Relaxed point defects in La2MgGeO6 (R-3)

Each is one defect in a periodic cell, named by the atoms that it adds and removes. Nearby atoms may have rearranged, and its site needn't be the most stable one. Unless it was free, the lattice is the bulk crystal's, which may come from another functional.

O in place of one Mg atom (Ge7La14Mg6O43, charge -2), loosely relaxed in r2SCAN:
70
Lattice="2.7603 7.9683 -4.4447 8.2809 1.5937 4.4447 5.5206 -6.3747 -4.4447" pbc="T T T"
O 9.788 -1.014 -5.667
La 8.27 1.586 -5.691
O 10.659 1.536 -5.568
O 6.987 3.762 -5.635
O 5.139 1.501 -5.532
O 6.897 -0.541 -5.435
O 9.606 4.325 -5.345
Mg 8.282 -1.604 -4.449
Mg 5.53 3.169 -4.388
Mg 11.025 3.184 -4.447
O 9.643 -2.737 -3.538
La 8.196 -4.888 -3.428
O 4.137 -2.693 -3.409
O 6.898 2.07 -3.382
O 12.414 2.103 -3.406
La 2.785 4.927 -3.392
O 4.228 6.869 -3.366
La 5.581 -0.005 -3.297
O 8.665 0.039 -3.278
La 11.055 0.008 -3.328
O 14.192 0.033 -3.287
La 8.314 4.753 -3.295
O 11.454 4.808 -3.282
O 5.896 -4.665 -3.156
O 9.561 2.606 -3.166
O 4 2.717 -3.203
O 5.935 4.809 -3.233
O 6.833 7.401 -3.172
O 6.803 -2.146 -3.144
O 15.03 2.564 -3.122
La 13.841 4.754 -3.149
Ge 10.91 -3.173 -2.295
Ge 5.513 -3.162 -2.164
Ge 2.842 1.616 -2.248
Ge 8.301 1.572 -2.21
Ge 13.795 1.555 -2.193
Ge 11.043 6.307 -2.22
Ge 5.563 6.377 -2.184
O 9.614 -4.182 -1.355
O 10.58 -1.602 -1.254
O 12.53 0.522 -1.276
O 9.774 5.233 -1.269
O 1.829 0.498 -1.221
O 7.08 0.529 -1.205
La 2.691 -1.615 -1.052
O 5.111 -1.625 -1.149
La 8.25 -1.635 -1.088
La 13.813 -1.65 -1.06
O 4.334 1.156 -1.111
O 2.381 3.106 -1.128
O 7.912 3.105 -1.129
La 5.517 3.215 -1.123
La 11.02 3.156 -1.068
O 10.659 7.73 -1.132
O 9.708 1.084 -1.033
O 12.457 5.806 -1.033
O 6.929 5.889 -0.983
La 8.327 8.063 -1.046
O 11.989 -3.729 -0.845
Mg 5.551 0.009 0.026
Mg 11.06 -0.028 -0.005
Mg 8.292 4.753 0.042
O 6.915 -1.146 1.011
La 8.365 1.533 1.148
O 11.504 1.697 1.053
O 9.654 3.638 1.06
O 5.954 1.622 1.239
O 9.579 -0.605 1.259
O 6.765 4.184 1.292
O 7.879 2.437 3.291

O in place of one Mg atom (Ge7La14Mg6O43, charge -4), loosely relaxed in r2SCAN:
70
Lattice="2.7603 7.9683 -4.4447 8.2809 1.5937 4.4447 5.5206 -6.3747 -4.4447" pbc="T T T"
La 8.283 1.598 -5.698
O 7.059 -0.506 -5.578
O 10.718 1.576 -5.58
O 7.085 3.711 -5.571
O 9.951 -0.972 -5.468
O 5.232 1.419 -5.464
O 9.692 4.299 -5.512
Mg 8.29 -1.558 -4.412
Mg 5.539 3.167 -4.427
Mg 11.024 3.169 -4.429
O 4.074 -2.723 -3.362
O 9.565 -2.685 -3.398
O 14.126 0.109 -3.354
O 3.93 2.61 -3.402
O 9.395 2.665 -3.354
O 11.338 4.851 -3.442
O 6.617 7.394 -3.389
La 5.493 -0.069 -3.326
La 11.109 0.021 -3.338
O 8.644 0.076 -3.323
O 6.776 2.029 -3.327
La 8.219 4.831 -3.344
La 8.292 -4.784 -3.172
O 5.848 -4.676 -3.206
O 6.751 -2.146 -3.245
O 12.258 2.138 -3.188
O 14.914 2.645 -3.186
O 5.786 4.773 -3.217
La 13.801 4.798 -3.181
O 4.038 6.827 -3.173
La 2.749 4.769 -3.13
Ge 8.279 1.597 -2.316
Ge 5.474 -3.154 -2.181
Ge 10.924 -3.086 -2.224
Ge 13.795 1.529 -2.173
Ge 2.89 1.654 -2.218
Ge 11.02 6.199 -2.237
Ge 5.576 6.403 -2.181
O 9.786 5.038 -1.368
O 10.531 -1.452 -1.33
O 4.494 1.158 -1.321
O 12.551 5.597 -1.26
O 9.682 -4.136 -1.223
O 7.138 0.501 -1.193
O 9.812 1.162 -1.207
O 7.891 3.142 -1.212
O 2.657 3.269 -1.214
O 5.195 -1.648 -1.133
La 8.219 -1.631 -1.091
O 12.674 0.474 -1.116
La 5.507 3.249 -1.096
La 11.118 3.164 -1.1
O 7.045 5.924 -1.15
La 13.904 -2.144 -1.008
La 2.073 -1.341 -1.01
La 8.856 8.41 -1.024
O 12.031 -3.443 -0.823
O 1.995 0.936 -0.81
O 10.819 7.265 -0.775
Mg 5.467 -0.003 0.006
Mg 11.06 -0.04 0.005
Mg 8.306 4.84 -0.013
La 8.289 1.619 0.767
O 6.809 -1.023 1.213
O 9.443 -0.62 1.179
O 11.26 1.638 1.202
O 5.795 1.693 1.177
O 9.601 3.735 1.196
O 6.743 4.187 1.192
O 8.268 1.492 2.831

O in place of one Mg atom (Ge7La14Mg6O43, charge +1, atomic moments summing to 0.9 μB), loosely relaxed in r2SCAN:
70
Lattice="2.7603 7.9683 -4.4447 8.2809 1.5937 4.4447 5.5206 -6.3747 -4.4447" pbc="T T T"
La 8.281 1.601 -5.71
O 9.869 -1.093 -5.612
O 5.137 1.541 -5.578
O 10.705 1.512 -5.596
O 7.075 3.771 -5.634
O 6.975 -0.483 -5.523
O 9.738 4.319 -5.508
Mg 8.276 -1.604 -4.458
Mg 5.547 3.195 -4.461
Mg 11.03 3.166 -4.461
O 9.546 -2.73 -3.378
La 5.567 -0.003 -3.384
La 11.032 -0.018 -3.354
O 6.848 2.072 -3.382
La 13.957 4.707 -3.404
La 8.243 -4.813 -3.323
O 5.872 -4.65 -3.28
O 4.067 -2.651 -3.326
O 8.625 0.037 -3.274
O 12.313 2.039 -3.345
O 9.503 2.629 -3.261
O 4.016 2.727 -3.257
O 11.451 4.744 -3.274
O 5.958 4.802 -3.272
La 8.313 4.773 -3.348
La 2.743 4.883 -3.338
O 4.16 6.781 -3.318
O 6.734 -2.097 -3.245
O 14.117 0.01 -3.234
O 14.944 2.555 -3.244
O 6.772 7.397 -3.237
Ge 10.983 -3.173 -2.268
Ge 8.282 1.599 -2.269
Ge 2.86 1.711 -2.329
Ge 11.138 6.244 -2.319
Ge 5.546 -3.165 -2.221
Ge 13.773 1.574 -2.206
Ge 5.569 6.337 -2.211
O 9.793 -4.233 -1.213
La 8.262 -1.576 -1.17
O 10.64 -1.597 -1.213
O 1.213 0.278 -1.18
O 7.047 0.606 -1.185
O 7.975 3.163 -1.179
La 11.036 3.151 -1.159
O 12.364 -3.54 -1.091
La 2.856 -1.656 -1.094
O 5.231 -1.648 -1.109
La 13.741 -1.597 -1.09
O 12.581 0.597 -1.122
O 4.059 1.067 -1.052
O 9.703 1.121 -1.077
O 2.34 3.032 -1.12
La 5.555 3.194 -1.097
O 9.915 5.468 -1.119
O 6.995 5.894 -1.07
La 8.188 8 -1.08
O 10.695 8.204 -1.092
O 12.472 5.986 -1.044
Mg 5.517 0.007 0.016
Mg 11.018 0.003 0.015
Mg 8.298 4.799 0.014
La 8.244 1.59 0.97
O 5.849 1.648 1.138
O 9.592 3.638 1.125
O 6.682 4.199 1.108
O 6.915 -1.055 1.171
O 9.483 -0.55 1.21
O 11.337 1.687 1.215
O 8.414 1.387 3.982

O in place of one Mg atom (Ge7La14Mg6O43, charge -1, atomic moments summing to 0.9 μB), loosely relaxed in r2SCAN:
70
Lattice="2.7603 7.9683 -4.4447 8.2809 1.5937 4.4447 5.5206 -6.3747 -4.4447" pbc="T T T"
O 9.786 -1.033 -5.663
La 8.258 1.581 -5.699
O 6.99 3.759 -5.654
O 10.662 1.529 -5.558
O 5.123 1.515 -5.538
O 6.86 -0.558 -5.423
O 9.649 4.301 -5.4
Mg 8.285 -1.592 -4.437
Mg 5.522 3.167 -4.399
Mg 11.042 3.177 -4.437
O 9.612 -2.72 -3.454
La 8.195 -4.889 -3.386
O 4.139 -2.655 -3.395
O 6.888 2.077 -3.388
O 12.408 2.091 -3.405
La 2.784 4.942 -3.387
O 4.225 6.863 -3.354
La 5.549 0.012 -3.286
O 8.665 0.049 -3.295
La 11.053 0.02 -3.334
O 14.173 0.033 -3.266
La 8.316 4.76 -3.31
O 11.446 4.807 -3.277
O 5.882 -4.651 -3.207
O 9.555 2.622 -3.163
O 3.993 2.7 -3.193
O 5.933 4.809 -3.247
La 13.844 4.767 -3.216
O 6.789 -2.121 -3.147
O 15.032 2.564 -3.115
O 6.838 7.392 -3.148
Ge 10.94 -3.189 -2.286
Ge 5.517 -3.163 -2.177
Ge 2.801 1.635 -2.245
Ge 8.289 1.572 -2.237
Ge 13.779 1.586 -2.192
Ge 11.043 6.319 -2.223
Ge 5.561 6.365 -2.179
O 9.743 -4.224 -1.274
O 12.499 0.57 -1.255
O 9.764 5.269 -1.254
O 7.061 0.523 -1.221
O 10.668 7.774 -1.158
O 5.114 -1.652 -1.121
O 10.662 -1.703 -1.14
La 8.271 -1.644 -1.101
La 13.84 -1.469 -1.052
O 1.792 0.504 -1.137
O 9.698 1.045 -1.058
O 4.253 1.126 -1.084
O 2.385 3.115 -1.119
O 7.906 3.081 -1.117
La 5.493 3.213 -1.115
La 11.018 3.169 -1.079
La 8.327 7.997 -1.06
La 2.697 -1.641 -1.046
O 12.449 5.82 -1.028
O 6.912 5.856 -0.974
O 12.189 -3.88 -0.863
Mg 5.529 -0.007 0.023
Mg 11.056 -0.023 0.01
Mg 8.28 4.741 0.052
O 6.926 -1.135 0.996
La 8.345 1.473 1.027
O 11.444 1.691 1.106
O 9.629 3.627 1.076
O 9.585 -0.621 1.248
O 5.943 1.646 1.187
O 6.744 4.205 1.305
O 7.984 2.58 3.104

O in place of one Mg atom (Ge7La14Mg6O43, charge -3, atomic moments summing to 0.9 μB), loosely relaxed in r2SCAN:
70
Lattice="2.7603 7.9683 -4.4447 8.2809 1.5937 4.4447 5.5206 -6.3747 -4.4447" pbc="T T T"
O 9.61 -0.952 -5.801
O 5.171 1.518 -5.552
La 8.245 1.564 -5.593
O 6.912 3.862 -5.618
O 10.648 1.498 -5.533
O 6.75 -0.668 -5.352
O 9.507 4.319 -5.213
Mg 11.02 3.198 -4.478
Mg 8.265 -1.64 -4.449
Mg 5.514 3.162 -4.388
O 9.835 -2.48 -3.594
La 8.086 -4.978 -3.523
O 12.518 2.2 -3.501
O 4.321 6.946 -3.453
O 4.216 -2.631 -3.435
O 6.945 2.109 -3.412
La 2.773 4.985 -3.422
La 5.623 -0.027 -3.25
La 11.021 -0.041 -3.33
O 14.157 0.035 -3.304
O 8.638 0.06 -3.302
La 8.288 4.764 -3.255
O 11.484 4.824 -3.31
La 13.917 4.719 -3.213
O 5.904 4.813 -3.236
O 6.894 -2.241 -3.068
O 9.623 2.576 -3.11
O 4.048 2.769 -3.14
O 6.913 7.343 -3.091
O 5.84 -4.739 -2.999
O 15.161 2.465 -3.021
Ge 10.889 -3.201 -2.253
Ge 2.886 1.616 -2.285
Ge 8.303 1.575 -2.176
Ge 13.782 1.566 -2.203
Ge 11.051 6.311 -2.234
Ge 5.533 6.369 -2.187
Ge 5.528 -3.169 -2.122
O 9.296 -4.067 -1.624
O 1.972 0.338 -1.353
O 12.388 0.613 -1.397
O 7.042 0.533 -1.255
O 9.724 5.268 -1.306
O 5.144 -1.588 -1.165
O 10.625 -1.616 -1.182
O 10.645 7.756 -1.155
La 2.752 -1.755 -1.062
La 8.268 -1.662 -1.067
La 13.767 -1.537 -1.102
O 4.354 1.148 -1.129
O 2.368 3.005 -1.062
O 7.905 3.121 -1.137
La 11.035 3.15 -1.089
La 5.513 3.237 -1.106
La 8.302 8.069 -1.085
O 9.644 1.067 -0.967
O 12.377 5.772 -0.986
O 6.791 5.763 -0.922
O 11.673 -3.984 -0.806
Mg 5.561 0.02 0.026
Mg 11.047 0.004 0.008
Mg 8.289 4.732 0.058
O 11.602 1.763 0.949
O 6.959 -1.117 0.982
O 9.742 3.67 1.001
O 5.888 1.645 1.17
O 9.634 -0.601 1.32
La 8.335 1.585 1.297
O 6.862 4.135 1.408
O 8.312 2.61 3.301

O in place of one Ge atom (Ge6La14Mg7O43, charge +2, atomic moments summing to 1.7 μB), loosely relaxed in r2SCAN:
70
Lattice="2.7603 7.9683 -4.4447 8.2809 1.5937 4.4447 5.5206 -6.3747 -4.4447" pbc="T T T"
O 9.784 -1.005 -5.638
O 10.723 1.532 -5.571
O 7.088 3.695 -5.561
O 6.962 -0.515 -5.471
O 5.198 1.506 -5.495
La 8.326 1.552 -5.48
O 9.722 4.255 -5.464
Mg 5.457 3.23 -4.465
Mg 11.141 3.198 -4.472
Mg 8.264 -1.648 -4.442
Mg 2.768 7.962 -4.438
O 9.623 -2.711 -3.372
La 5.386 -0.185 -3.407
O 9.487 2.796 -3.377
O 4.128 6.895 -3.374
La 8.28 -4.816 -3.338
O 5.868 -4.728 -3.278
O 4.105 -2.689 -3.32
O 8.782 -0.025 -3.301
La 11.132 0.034 -3.289
O 14.169 0.112 -3.308
O 12.394 2.146 -3.297
La 2.78 4.819 -3.335
O 5.847 4.817 -3.268
La 13.869 4.753 -3.327
La 8.256 4.876 -3.305
O 11.447 4.883 -3.337
O 6.774 -2.2 -3.183
O 6.751 1.898 -3.205
O 15.06 2.636 -3.194
O 3.974 2.654 -3.243
O 6.763 7.383 -3.226
Ge 2.75 1.607 -2.257
Ge 11.054 6.419 -2.269
Ge 5.521 -3.226 -2.172
Ge 11.068 -3.208 -2.239
O 7.689 1.505 -2.214
Ge 13.838 1.605 -2.186
Ge 5.524 6.377 -2.2
O 7.056 0.601 -1.328
O 9.783 5.391 -1.282
O 9.84 -4.249 -1.247
O 12.647 0.503 -1.163
O 1.514 0.571 -1.249
La 11.026 3.286 -1.172
O 12.475 -3.728 -1.086
O 5.168 -1.665 -1.133
O 10.714 -1.699 -1.131
La 13.818 -1.665 -1.111
La 2.705 -1.578 -1.106
La 8.331 -1.648 -1.128
O 4.169 1.019 -1.146
O 9.89 1.136 -1.128
O 2.434 3.094 -1.121
La 5.401 3.222 -1.078
O 7.804 3.224 -1.077
O 6.951 5.886 -1.06
O 12.454 5.885 -1.097
O 10.704 7.909 -1.147
La 8.308 7.981 -1.103
Mg 11.072 -0.084 -0.001
Mg 5.453 -0.007 0.011
Mg 8.303 4.869 0.032
O 6.913 -1.026 0.965
O 11.297 1.673 1.032
La 8.327 1.639 1.061
O 5.891 1.67 1.066
O 9.62 3.744 1.051
O 9.519 -0.513 1.184
O 6.779 4.229 1.223

O in place of one Ge atom (Ge6La14Mg7O43, charge -2), loosely relaxed in r2SCAN:
70
Lattice="2.7603 7.9683 -4.4447 8.2809 1.5937 4.4447 5.5206 -6.3747 -4.4447" pbc="T T T"
O 7.043 -0.562 -5.661
La 8.311 1.523 -5.727
O 5.228 1.484 -5.591
O 10.692 1.553 -5.562
O 7.145 3.63 -5.553
O 9.773 4.28 -5.583
O 9.864 -0.986 -5.53
Mg 8.239 -1.629 -4.496
Mg 5.489 3.173 -4.488
Mg 11.128 3.244 -4.484
O 8.33 0.265 -3.492
O 12.432 2.076 -3.359
La 2.781 4.737 -3.362
O 11.469 4.981 -3.414
O 5.851 -4.725 -3.306
La 8.299 -4.726 -3.34
O 4.063 -2.733 -3.268
O 6.697 -2.155 -3.274
O 14.198 0.085 -3.349
O 3.947 2.616 -3.278
O 15.033 2.652 -3.282
O 5.844 4.827 -3.261
La 13.828 4.765 -3.344
O 4.049 6.852 -3.293
O 6.633 7.477 -3.283
O 9.522 -2.529 -3.227
O 12.181 -1.976 -3.168
La 5.496 -0.111 -3.186
La 10.901 0.179 -3.203
O 7.962 1.694 -3.163
O 6.507 1.999 -3.187
La 8.385 4.598 -3.18
O 9.492 6.845 -3.169
O 9.866 2.865 -3.114
Ge 5.522 -3.228 -2.165
Ge 11.051 -3.14 -2.207
Ge 2.759 1.567 -2.211
Ge 13.844 1.568 -2.221
Ge 5.543 6.384 -2.188
Ge 11.06 6.386 -2.21
O 9.884 -4.277 -1.229
O 12.683 0.498 -1.159
O 12.572 5.867 -1.163
O 12.504 -3.701 -1.122
O 5.111 -1.729 -1.098
La 2.708 -1.576 -1.072
La 8.276 -1.551 -1.07
La 13.791 -1.65 -1.137
O 7.006 0.307 -1.058
O 1.642 0.577 -1.055
O 9.918 0.95 -1.126
O 4.244 1.086 -1.126
O 2.455 3.102 -1.118
La 11.019 3.089 -1.136
La 5.53 3.218 -1.081
O 7.806 3.303 -1.059
O 9.941 5.258 -1.137
O 7.027 5.98 -1.127
La 8.337 7.974 -1.102
O 10.724 -1.738 -0.989
O 10.746 7.804 -1.005
Mg 8.243 4.845 0.048
Mg 5.471 -0.067 0.062
Mg 11.085 -0.05 0.061
La 8.261 1.586 0.585
O 5.809 1.785 1.046
O 9.429 -0.471 1.213
O 11.382 1.611 1.202
O 9.567 3.665 1.158
Mg 8.295 1.584 4.376

O in place of one Ge atom (Ge6La14Mg7O43, charge -4), loosely relaxed in r2SCAN:
70
Lattice="2.7603 7.9683 -4.4447 8.2809 1.5937 4.4447 5.5206 -6.3747 -4.4447" pbc="T T T"
La 8.323 1.571 -5.703
O 9.849 -1.015 -5.639
O 5.26 1.535 -5.58
O 10.733 1.537 -5.579
O 7.1 3.711 -5.57
O 9.75 4.251 -5.581
O 7.04 -0.502 -5.548
Mg 8.303 -1.686 -4.467
Mg 11.138 3.233 -4.47
Mg 5.404 3.267 -4.526
O 7.485 1.865 -3.527
La 8.247 -4.787 -3.354
O 6.657 -2.28 -3.356
O 12.496 2.111 -3.364
O 3.792 2.705 -3.376
La 13.822 4.723 -3.354
La 2.792 4.812 -3.357
O 11.468 4.906 -3.35
O 5.811 4.975 -3.414
O 5.804 -4.779 -3.27
O 4.014 -2.795 -3.302
O 9.579 -2.841 -3.337
O 14.224 0.054 -3.283
O 15.079 2.603 -3.254
O 4.063 6.927 -3.323
O 6.674 7.509 -3.274
O 12.174 -2.056 -3.209
O 8.616 -0.346 -3.156
O 3.232 0.041 -3.194
La 5.876 0.087 -3.165
O 9.879 2.692 -3.154
La 8.32 4.35 -3.161
O 9.478 6.747 -3.223
La 10.742 0.233 -3.142
O 6.252 2.429 -3.041
Ge 5.504 -3.216 -2.197
Ge 11.064 -3.188 -2.194
Ge 2.785 1.589 -2.227
Ge 13.849 1.578 -2.195
Ge 5.551 6.387 -2.23
Ge 11.027 6.372 -2.24
O 9.914 -4.273 -1.159
O 5.169 -1.649 -1.21
O 12.68 0.52 -1.167
O 2.411 3.133 -1.175
O 7.023 5.902 -1.171
O 12.539 5.945 -1.185
O 10.676 -1.69 -1.087
La 2.784 -1.556 -1.12
La 13.798 -1.602 -1.131
La 8.265 -1.542 -1.11
O 1.652 0.573 -1.073
O 4.248 1.198 -1.063
La 11.042 3.111 -1.105
O 9.934 5.273 -1.109
O 10.691 7.849 -1.079
La 8.297 7.925 -1.132
O 12.503 -3.632 -1.045
O 7.002 0.408 -1.041
O 9.955 1.064 -0.99
O 7.888 3.285 -1.04
La 5.558 3.253 -0.931
Mg 5.495 -0.072 0.066
Mg 11.139 -0.009 0.083
Mg 8.262 4.838 0.067
La 8.296 1.583 0.669
O 9.421 -0.506 1.164
O 5.916 1.653 1.187
O 9.532 3.614 1.168
Mg 8.293 1.584 4.368

O in place of one Ge atom (Ge6La14Mg7O43, charge -6), loosely relaxed in r2SCAN:
70
Lattice="2.7603 7.9683 -4.4447 8.2809 1.5937 4.4447 5.5206 -6.3747 -4.4447" pbc="T T T"
O 7.083 -0.387 -5.479
O 10.587 1.542 -5.481
O 7.164 3.611 -5.493
Mg 8.295 -1.727 -4.515
Mg 5.403 3.259 -4.516
Mg 11.142 3.259 -4.503
La 8.279 1.587 -4.425
O 5.699 -4.672 -3.392
O 9.595 -3 -3.433
O 15.01 2.49 -3.383
O 3.643 2.764 -3.429
O 11.573 5.019 -3.427
O 4.147 6.972 -3.394
La 8.142 -4.848 -3.315
O 6.648 -2.231 -3.309
O 12.425 2.096 -3.321
La 13.921 4.695 -3.32
La 2.762 4.943 -3.321
O 5.805 4.938 -3.325
O 3.967 -2.743 -3.202
O 12.237 -2.08 -3.175
O 8.988 -0.541 -3.243
O 3.147 0.007 -3.165
O 14.187 0.023 -3.194
La 11.112 0.06 -3.161
O 6.08 2.1 -3.222
O 9.782 3.185 -3.21
La 8.228 4.788 -3.165
O 6.686 7.511 -3.183
La 5.562 -0.056 -3.146
O 9.46 6.849 -3.141
O 8.212 1.537 -2.394
Ge 11.105 -3.282 -2.305
Ge 2.652 1.59 -2.303
Ge 11.086 6.474 -2.301
Ge 5.471 -3.268 -2.143
Ge 13.899 1.598 -2.142
Ge 5.473 6.459 -2.15
O 7.061 -3.7 -1.252
La 8.392 -1.689 -1.28
La 5.419 3.176 -1.274
O 13.477 3.203 -1.272
La 11.073 3.295 -1.257
O 4.287 5.281 -1.297
O 12.595 5.946 -1.254
O 9.888 -4.307 -1.239
O 6.845 -0.046 -1.157
O 10.362 1.147 -1.183
O 2.349 3.15 -1.241
O 7.644 3.632 -1.195
O 10.778 -1.731 -1.117
La 13.767 -1.723 -1.128
La 2.648 -1.502 -1.134
O 4.167 1.121 -1.115
O 9.931 5.401 -1.108
La 8.403 8.016 -1.125
O 12.425 -3.761 -1.042
O 4.993 -1.807 -1.023
O 12.853 0.473 -1.028
O 1.578 0.681 -1.044
O 6.966 6.117 -1.024
O 10.842 7.861 -1.044
La 8.272 1.588 -0.192
Mg 5.434 -0.078 0.089
Mg 11.148 -0.02 0.079
Mg 8.263 4.882 0.077
O 9.372 -0.384 1.051
O 6.023 1.625 1.062
O 9.444 3.522 1.054
Mg 8.282 1.595 4.438

O in place of one Ge atom (Ge6La14Mg7O43, charge +1, atomic moments summing to 0.9 μB), loosely relaxed in r2SCAN:
70
Lattice="2.7603 7.9683 -4.4447 8.2809 1.5937 4.4447 5.5206 -6.3747 -4.4447" pbc="T T T"
O 9.789 -1.016 -5.638
O 10.702 1.53 -5.567
O 6.984 -0.515 -5.524
O 5.217 1.505 -5.506
La 8.319 1.553 -5.476
O 7.105 3.698 -5.548
O 9.74 4.282 -5.508
Mg 8.247 -1.667 -4.471
Mg 5.452 3.232 -4.472
Mg 11.108 3.209 -4.452
Mg 2.766 7.961 -4.448
O 9.604 -2.713 -3.367
La 5.424 -0.162 -3.417
O 8.696 -0.051 -3.365
La 2.785 4.805 -3.351
O 11.456 4.912 -3.362
O 4.126 6.879 -3.373
La 8.27 -4.81 -3.324
O 5.859 -4.737 -3.276
O 4.087 -2.706 -3.32
La 11.047 0.084 -3.263
O 14.185 0.106 -3.318
O 12.408 2.129 -3.32
O 5.876 4.813 -3.261
La 8.316 4.78 -3.303
La 13.854 4.755 -3.326
O 6.737 -2.206 -3.243
O 6.764 1.925 -3.23
O 15.059 2.637 -3.212
O 3.993 2.655 -3.22
O 9.592 2.746 -3.228
O 6.751 7.405 -3.212
Ge 11.053 6.415 -2.27
Ge 5.522 -3.221 -2.181
Ge 11.062 -3.199 -2.239
O 7.704 1.46 -2.247
Ge 2.761 1.6 -2.24
Ge 13.84 1.602 -2.2
Ge 5.535 6.368 -2.199
O 7.014 0.596 -1.34
O 9.793 5.376 -1.282
O 9.84 -4.248 -1.237
O 5.175 -1.647 -1.156
O 12.661 0.504 -1.165
O 1.512 0.57 -1.237
La 10.998 3.194 -1.165
O 12.466 -3.702 -1.075
O 10.702 -1.679 -1.136
La 13.805 -1.654 -1.115
La 2.727 -1.57 -1.114
La 8.321 -1.622 -1.141
O 4.165 1.062 -1.082
O 9.872 1.157 -1.107
O 2.416 3.097 -1.136
La 5.42 3.217 -1.073
O 7.806 3.239 -1.068
O 12.468 5.909 -1.102
O 10.692 7.903 -1.146
La 8.296 7.976 -1.101
O 6.948 5.904 -1.043
Mg 5.448 -0.012 0.028
Mg 11.071 -0.037 -0.002
Mg 8.296 4.871 0.036
O 6.906 -1.035 0.967
La 8.338 1.639 1.005
O 9.628 3.722 1.05
O 5.905 1.675 1.081
O 11.36 1.652 1.13
O 9.515 -0.491 1.186
O 6.756 4.256 1.225

O in place of one Ge atom (Ge6La14Mg7O43, charge -1, atomic moments summing to 0.9 μB), loosely relaxed in r2SCAN:
70
Lattice="2.7603 7.9683 -4.4447 8.2809 1.5937 4.4447 5.5206 -6.3747 -4.4447" pbc="T T T"
O 7.085 -0.514 -5.653
La 8.313 1.597 -5.688
O 10.716 1.557 -5.572
O 7.12 3.668 -5.58
O 9.785 4.277 -5.647
O 9.894 -0.99 -5.483
O 5.227 1.468 -5.502
Mg 8.245 -1.633 -4.486
Mg 5.477 3.201 -4.498
Mg 11.1 3.226 -4.504
O 8.494 0.264 -3.451
O 6.909 1.958 -3.401
La 2.773 4.741 -3.352
O 11.374 4.927 -3.388
O 5.827 -4.699 -3.333
La 8.292 -4.744 -3.345
O 4.032 -2.702 -3.258
O 6.666 -2.11 -3.3
O 14.16 0.119 -3.349
O 12.359 2.118 -3.267
O 3.988 2.606 -3.268
O 14.985 2.685 -3.273
O 9.652 2.856 -3.262
La 13.795 4.785 -3.345
O 4.015 6.849 -3.258
O 6.609 7.436 -3.317
O 9.522 -2.567 -3.23
O 12.192 -2.015 -3.189
La 5.477 -0.058 -3.242
La 11.015 0.104 -3.234
La 8.286 4.709 -3.216
O 5.812 4.798 -3.244
O 9.474 6.879 -3.161
O 8.087 1.443 -2.739
Ge 5.51 -3.198 -2.191
Ge 11.049 -3.162 -2.209
Ge 2.764 1.574 -2.214
Ge 13.844 1.59 -2.191
Ge 5.522 6.387 -2.181
Ge 11.035 6.385 -2.208
O 9.89 -4.27 -1.195
O 9.96 1.006 -1.162
La 10.991 3.1 -1.163
O 12.56 5.867 -1.19
O 12.507 -3.718 -1.142
O 5.121 -1.737 -1.077
La 13.805 -1.671 -1.123
La 2.707 -1.572 -1.093
La 8.268 -1.583 -1.075
O 6.994 0.3 -1.077
O 12.729 0.483 -1.121
O 1.636 0.578 -1.064
O 4.248 1.076 -1.144
O 2.468 3.111 -1.127
La 5.524 3.21 -1.073
O 7.798 3.28 -1.059
O 9.919 5.272 -1.13
O 7.029 5.974 -1.139
La 8.34 7.989 -1.093
O 10.732 -1.731 -1.013
O 10.753 7.813 -1.007
Mg 5.454 -0.058 0.049
Mg 11.08 -0.037 0.039
Mg 8.256 4.839 0.037
La 8.251 1.598 0.643
O 5.797 1.758 1.052
O 9.395 -0.506 1.157
O 11.36 1.624 1.185
O 9.58 3.684 1.152
Mg 8.286 1.585 4.393

O in place of one Ge atom (Ge6La14Mg7O43, charge -3, atomic moments summing to 0.9 μB), loosely relaxed in r2SCAN:
70
Lattice="2.7603 7.9683 -4.4447 8.2809 1.5937 4.4447 5.5206 -6.3747 -4.4447" pbc="T T T"
O 9.845 -1.044 -5.665
La 8.337 1.513 -5.652
O 7.032 -0.541 -5.589
O 10.72 1.521 -5.556
O 7.136 3.636 -5.563
O 9.775 4.276 -5.596
O 5.254 1.483 -5.525
Mg 8.274 -1.661 -4.485
Mg 5.437 3.234 -4.512
Mg 11.13 3.246 -4.488
La 2.784 4.786 -3.358
O 5.852 4.915 -3.374
O 11.45 4.948 -3.396
La 8.273 -4.767 -3.349
O 5.845 -4.739 -3.304
O 4.029 -2.78 -3.284
O 9.554 -2.711 -3.294
O 6.661 -2.192 -3.299
O 8.613 -0.142 -3.345
O 14.204 0.088 -3.328
O 7.677 1.869 -3.32
O 12.462 2.132 -3.328
O 3.861 2.681 -3.313
La 13.817 4.732 -3.349
O 4.073 6.903 -3.32
O 6.671 7.505 -3.261
O 12.182 -2.017 -3.177
O 3.192 0.029 -3.216
La 5.644 -0.002 -3.179
La 10.848 0.209 -3.169
O 15.065 2.636 -3.237
O 9.851 2.761 -3.167
La 8.357 4.497 -3.177
O 9.485 6.809 -3.2
O 6.35 2.285 -3.087
Ge 5.509 -3.232 -2.178
Ge 11.059 -3.171 -2.2
Ge 2.769 1.582 -2.217
Ge 13.849 1.577 -2.195
Ge 5.554 6.379 -2.226
Ge 11.04 6.382 -2.234
O 9.904 -4.288 -1.196
O 12.683 0.499 -1.159
O 12.55 5.89 -1.189
O 12.491 -3.669 -1.063
O 5.116 -1.705 -1.143
La 2.732 -1.572 -1.103
La 13.789 -1.632 -1.121
La 8.267 -1.521 -1.143
O 6.983 0.344 -1.093
O 1.639 0.565 -1.084
O 4.247 1.15 -1.095
O 2.41 3.105 -1.131
La 11.031 3.102 -1.12
O 9.927 5.258 -1.14
O 7.018 5.926 -1.149
La 8.318 7.94 -1.121
O 10.682 -1.71 -1.046
O 9.945 1.039 -1.036
La 5.543 3.246 -0.984
O 7.85 3.299 -1.038
O 10.716 7.819 -1.031
Mg 5.482 -0.071 0.057
Mg 11.109 -0.032 0.075
Mg 8.253 4.842 0.066
La 8.278 1.59 0.619
O 5.88 1.715 1.114
O 9.428 -0.482 1.195
O 9.556 3.637 1.153
Mg 8.295 1.584 4.386
